InTi2S4I (P4/mmm)

InTi2S4I was derived from YTi2S4I (P4/mmm; itself a randomly generated crystal) by replacing Y by In.

Method
GPAW relaxed the cell in PBEsol, with GPAW's PBE PAW data sets, plane waves to 550 eV, Gaussian smearing of 0.1 eV. A copy was also relaxed with the machine-learned potential SevenNet-l3i5.

Computing times, on virtual CPUs of a shared server
Method | k-points | One run
PBEsol (GPAW) | 9×9×5 | 2.1 min on 4 CPUs
r2SCAN (VASP) | 9×9×5 | not given
SevenNet-l3i5 | n/a | under 1 s on 1 CPU
One run is the wall time to compute the 8-atom cell from scratch, at fixed geometry with those k-points, plus any analysis of its bands, orbitals and charges, which differs between methods.

A machine-learned potential finds that this structure, once disturbed, distorts and gains at least 72 meV per atom. The density of states is a broadened average over interpolated bands, and can be 20% or more from the value at the Fermi level itself. The formation energy's elemental references include the I2 molecule and the S8 molecule.

Structure
The crystal is tetragonal (P4/mmm). Its primitive cell in extended XYZ format, in Å:
8
Lattice="4.5439 0 0 0 4.5439 0 0 0 10.0511" pbc="T T T"
S 2.272 0 3.312
S 0 2.272 3.312
S 0 2.272 6.739
S 2.272 0 6.739
Ti 0 0 2.672
Ti 0 0 7.379
In 2.272 2.272 5.026
I 0 0 0

Stability
At 0 K, local-orbital PBE in the program CP2K finds it unstable, with imaginary vibration at the zone centre (down to 94i cm⁻¹).

Properties
Property | Method and value
Formation energy (eV/atom) | PBEsol gives −0.778, SevenNet-l3i5 gives −0.820
Volume per atom (Å³) | PBEsol gives 25.94, SevenNet-l3i5 gives 26.98
Density of states at E_F (states/eV per atom) | PBEsol gives 0.76
Highest phonon at Γ (cm⁻¹) | SevenNet-l3i5 gives 304

It has no band gap in PBEsol, and the states at the Fermi level are mainly Ti d.